Relaxed structures: Im-3m Li(110) on Pm-3m MgPd(110)

18 cells of Li(110) on 11 of MgPd(110), with [001] along [1-13]; the film is strained by +0.0% and +0.0% in the plane and −0.1% along its normal. The learned potential PET-MAD placed the film on the substrate, for up to three pairs of terminations. DFT then relaxed up to 6 Å on each side of the interface, with the rest of the substrate held and the rest of the film rigid, and the same atoms of each slab alone.

The interface (Li90Mg66Pd66), relaxed in r2SCAN+rVV10:
222
Lattice="-9.4266 -4.4437 0 6.2844 -13.3312 0 0 0 38.4" pbc="T T F"
Mg -3.143 -15.552 7.636
Mg -0.001 -15.552 7.636
Mg -3.143 -11.108 7.636
Mg 0 -11.108 7.636
Mg 3.142 -11.108 7.636
Mg -6.285 -6.664 7.636
Mg -3.143 -6.664 7.636
Mg 0 -6.664 7.636
Mg 3.142 -6.664 7.636
Mg -3.143 -2.22 7.636
Mg 0 -2.22 7.636
Pd -4.713 -13.33 7.865
Pd -1.571 -13.33 7.865
Pd 1.571 -13.33 7.865
Pd 4.714 -13.33 7.865
Pd -4.713 -8.887 7.865
Pd -1.571 -8.887 7.865
Pd 1.571 -8.887 7.865
Pd -7.855 -4.443 7.865
Pd -4.713 -4.443 7.865
Pd -1.571 -4.443 7.865
Pd 1.571 -4.443 7.865
Pd -1.571 -15.554 9.927
Pd -4.713 -11.111 9.927
Pd -1.571 -11.111 9.927
Pd 1.571 -11.111 9.927
Pd 4.714 -11.111 9.927
Pd -7.855 -6.667 9.927
Pd -4.713 -6.667 9.927
Pd -1.571 -6.667 9.927
Pd 1.571 -6.667 9.927
Pd -4.713 -2.223 9.927
Pd -1.571 -2.223 9.927
Mg -3.142 -13.333 9.962
Mg 0 -13.333 9.962
Mg 3.142 -13.333 9.962
Mg -6.284 -8.889 9.962
Mg -3.142 -8.889 9.962
Mg 0 -8.889 9.962
Mg 3.142 -8.889 9.962
Mg -6.284 -4.445 9.962
Mg -3.142 -4.445 9.962
Mg 0 -4.445 9.962
Mg 0 -0.001 9.962
Mg -3.142 -15.553 12.146
Mg 0 -15.553 12.146
Pd -4.713 -13.331 12.146
Pd -1.571 -13.331 12.146
Pd 1.571 -13.331 12.146
Pd 4.713 -13.331 12.146
Mg -3.142 -11.109 12.146
Mg 0 -11.109 12.146
Mg 3.142 -11.109 12.146
Pd -4.713 -8.888 12.146
Pd -1.571 -8.887 12.146
Pd 1.571 -8.887 12.146
Mg -6.284 -6.666 12.146
Mg -3.142 -6.666 12.146
Mg 0 -6.666 12.146
Mg 3.142 -6.666 12.146
Pd -7.856 -4.444 12.146
Pd -4.713 -4.444 12.146
Pd -1.571 -4.444 12.146
Pd 1.571 -4.444 12.146
Mg -3.142 -2.222 12.146
Mg 0 -2.222 12.146
Mg -3.144 -13.33 14.341
Mg 0.005 -13.328 14.339
Mg 3.144 -13.331 14.35
Mg -3.142 -8.885 14.345
Mg 0.001 -8.886 14.338
Mg 3.148 -8.885 14.34
Pd -1.567 -6.661 14.35
Pd -4.713 -2.226 14.346
Pd -1.576 -15.55 14.357
Pd -4.708 -11.104 14.36
Pd -1.569 -11.11 14.364
Pd 1.574 -11.103 14.365
Pd 4.71 -11.115 14.363
Mg -6.289 -8.884 14.356
Pd -7.857 -6.665 14.37
Pd -4.72 -6.664 14.363
Pd 1.576 -6.663 14.363
Mg -9.423 -4.445 14.358
Mg -6.291 -4.447 14.359
Mg -3.139 -4.444 14.353
Mg 0.003 -4.439 14.368
Pd -1.563 -2.22 14.365
Pd -4.712 -13.331 16.518
Pd -1.565 -13.338 16.511
Pd 1.566 -13.331 16.524
Pd 4.71 -13.336 16.546
Pd -4.705 -8.883 16.533
Pd -1.559 -8.88 16.517
Pd 1.576 -8.87 16.51
Pd -4.713 -4.449 16.544
Mg -3.152 -15.558 16.592
Mg 0.002 -15.562 16.561
Mg -6.261 -11.1 16.593
Mg -3.136 -11.108 16.601
Mg 0.008 -11.106 16.599
Mg 3.137 -11.109 16.609
Mg -6.307 -6.667 16.609
Mg -3.123 -6.657 16.564
Mg -0.01 -6.647 16.583
Pd -7.866 -4.44 16.564
Pd -1.579 -4.434 16.561
Pd 1.582 -4.446 16.568
Mg -3.145 -2.224 16.564
Mg 0.016 -2.22 16.625
Pd 1.579 -15.508 18.737
Mg -0.041 -13.353 18.742
Mg -3.104 -13.318 18.716
Mg -3.118 -8.917 18.726
Mg 0.039 -8.86 18.719
Mg 3.112 -8.904 18.728
Pd -4.668 -6.689 18.712
Pd -1.537 -15.596 18.774
Mg 3.137 -13.307 18.757
Mg 6.218 -13.313 18.804
Pd -4.723 -11.177 18.846
Pd -1.538 -11.075 18.819
Pd 1.547 -11.144 18.842
Pd 4.741 -11.038 18.821
Mg -6.212 -8.901 18.806
Pd -1.597 -6.654 18.823
Pd 1.571 -6.628 18.762
Mg -6.254 -4.443 18.775
Mg -3.208 -4.439 18.821
Mg -0.003 -4.434 18.782
Pd -1.625 -2.249 18.774
Pd -7.844 -6.646 18.923
Li -3.217 -7.041 20.944
Li -0.042 -6.814 20.932
Li -6.003 -6.527 20.895
Li 0.241 -15.607 20.96
Li -2.623 -15.242 21.009
Li 2.714 -6.938 20.992
Li -0.227 -2.175 20.954
Li -3.115 -1.981 20.953
Li -4.683 -13.305 21.116
Li -1.708 -12.229 21.114
Li 4.152 -11.886 21.149
Li 1.666 -9.941 21.141
Li -1.297 -9.496 21.115
Li -7.938 -4.533 21.148
Li 1.279 -12.733 21.151
Li -4.184 -10.195 21.178
Li -1.676 -4.629 21.167
Li 1.688 -4.226 21.167
Li -4.644 -4.72 23.075
Li 5.224 -13.724 23.427
Li -0.737 -13.862 23.5
Li -5.222 -7.899 23.482
Li 1.959 -15.051 23.639
Li -3.315 -12.231 23.616
Li -0.077 -10.956 23.588
Li 3.161 -9.299 23.63
Li 0.524 -8.03 23.554
Li -7.892 -6.501 23.561
Li -2.081 -6.431 23.63
Li -3.698 -15.227 23.68
Li 2.604 -12.212 23.727
Li -5.951 -10.74 23.687
Li -2.643 -9.335 23.701
Li 0.757 -5.001 23.661
Li -7.355 -3.484 23.721
Li -1.671 -3.301 23.696
Li -2.689 -17.488 26.087
Li 0.453 -16.006 26.087
Li -2.165 -14.525 26.087
Li 3.595 -14.525 26.087
Li -4.784 -13.044 26.087
Li 0.977 -13.044 26.087
Li -1.642 -11.563 26.087
Li 4.119 -11.563 26.087
Li -4.26 -10.082 26.087
Li 1.501 -10.082 26.087
Li -6.879 -8.6 26.087
Li -1.118 -8.6 26.087
Li -3.737 -7.119 26.087
Li 2.024 -7.119 26.087
Li -6.355 -5.638 26.087
Li -0.594 -5.638 26.087
Li -3.213 -4.157 26.087
Li -0.071 -2.675 26.087
Li -1.113 -16.755 28.502
Li -3.731 -15.274 28.502
Li 2.03 -15.274 28.502
Li -0.589 -13.793 28.502
Li 5.172 -13.793 28.502
Li -3.207 -12.312 28.502
Li 2.553 -12.312 28.502
Li -5.826 -10.831 28.502
Li -0.065 -10.831 28.502
Li -2.684 -9.349 28.502
Li 3.077 -9.349 28.502
Li -5.302 -7.868 28.502
Li 0.458 -7.868 28.502
Li -7.921 -6.387 28.502
Li -2.16 -6.387 28.502
Li -4.779 -4.905 28.502
Li 0.982 -4.905 28.502
Li -1.636 -3.424 28.502
Li -2.688 -17.49 30.864
Li 0.454 -16.009 30.864
Li -2.164 -14.527 30.864
Li 3.597 -14.527 30.864
Li -4.783 -13.046 30.864
Li 0.978 -13.046 30.864
Li -1.64 -11.565 30.864
Li 4.12 -11.565 30.864
Li -4.259 -10.084 30.864
Li 1.502 -10.084 30.864
Li -6.878 -8.602 30.864
Li -1.117 -8.602 30.864
Li -3.735 -7.121 30.864
Li 2.026 -7.121 30.864
Li -6.354 -5.64 30.864
Li -0.593 -5.64 30.864
Li -3.212 -4.159 30.864
Li -0.069 -2.677 30.864

The strained slab of Im-3m Li(110) alone (Li90), relaxed in r2SCAN+rVV10:
90
Lattice="-9.4266 -4.4437 0 6.2844 -13.3312 0 0 0 23.04" pbc="T T F"
Li -2.691 -17.497 6.746
Li 0.452 -16.016 6.746
Li -2.167 -14.535 6.746
Li 3.594 -14.535 6.746
Li -4.785 -13.054 6.746
Li 0.975 -13.054 6.746
Li -1.643 -11.572 6.746
Li 4.117 -11.572 6.746
Li -4.262 -10.091 6.746
Li 1.499 -10.091 6.746
Li -6.88 -8.61 6.746
Li -1.12 -8.61 6.746
Li -3.738 -7.129 6.746
Li 2.023 -7.128 6.746
Li -6.357 -5.647 6.746
Li -0.596 -5.647 6.746
Li -3.214 -4.166 6.746
Li -0.072 -2.685 6.746
Li -1.117 -16.76 9.106
Li -3.735 -15.279 9.106
Li 2.026 -15.279 9.106
Li -0.593 -13.798 9.106
Li 5.168 -13.798 9.106
Li -3.211 -12.317 9.106
Li 2.549 -12.317 9.106
Li -5.83 -10.835 9.106
Li -0.069 -10.835 9.106
Li -2.688 -9.354 9.106
Li 3.073 -9.354 9.106
Li -5.306 -7.873 9.106
Li 0.455 -7.873 9.106
Li -7.925 -6.392 9.106
Li -2.164 -6.392 9.106
Li -4.782 -4.91 9.106
Li 0.978 -4.91 9.106
Li -1.64 -3.429 9.106
Li -2.691 -17.497 11.517
Li 0.451 -16.015 11.517
Li -2.168 -14.534 11.517
Li 3.593 -14.534 11.517
Li -4.786 -13.053 11.517
Li 0.975 -13.053 11.517
Li -1.644 -11.572 11.517
Li 4.117 -11.572 11.517
Li -4.262 -10.09 11.517
Li 1.498 -10.09 11.517
Li -6.881 -8.609 11.517
Li -1.12 -8.609 11.517
Li -3.739 -7.128 11.517
Li 2.022 -7.128 11.517
Li -6.357 -5.647 11.517
Li -0.597 -5.647 11.517
Li -3.215 -4.165 11.517
Li -0.073 -2.684 11.517
Li -1.115 -16.764 13.932
Li -3.733 -15.283 13.932
Li 2.027 -15.283 13.932
Li -0.591 -13.802 13.932
Li 5.17 -13.802 13.932
Li -3.21 -12.32 13.932
Li 2.551 -12.321 13.932
Li -5.828 -10.839 13.932
Li -0.067 -10.839 13.932
Li -2.686 -9.358 13.932
Li 3.075 -9.358 13.932
Li -5.304 -7.877 13.932
Li 0.456 -7.877 13.932
Li -7.923 -6.396 13.932
Li -2.162 -6.396 13.932
Li -4.781 -4.914 13.932
Li 0.98 -4.914 13.932
Li -1.639 -3.433 13.932
Li -2.69 -17.499 16.294
Li 0.452 -16.017 16.294
Li -2.166 -14.536 16.294
Li 3.594 -14.536 16.294
Li -4.785 -13.055 16.294
Li 0.976 -13.055 16.294
Li -1.643 -11.574 16.294
Li 4.118 -11.574 16.294
Li -4.261 -10.092 16.294
Li 1.5 -10.092 16.294
Li -6.88 -8.611 16.294
Li -1.119 -8.611 16.294
Li -3.737 -7.13 16.294
Li 2.023 -7.13 16.294
Li -6.356 -5.649 16.294
Li -0.595 -5.649 16.294
Li -3.214 -4.167 16.294
Li -0.072 -2.686 16.294
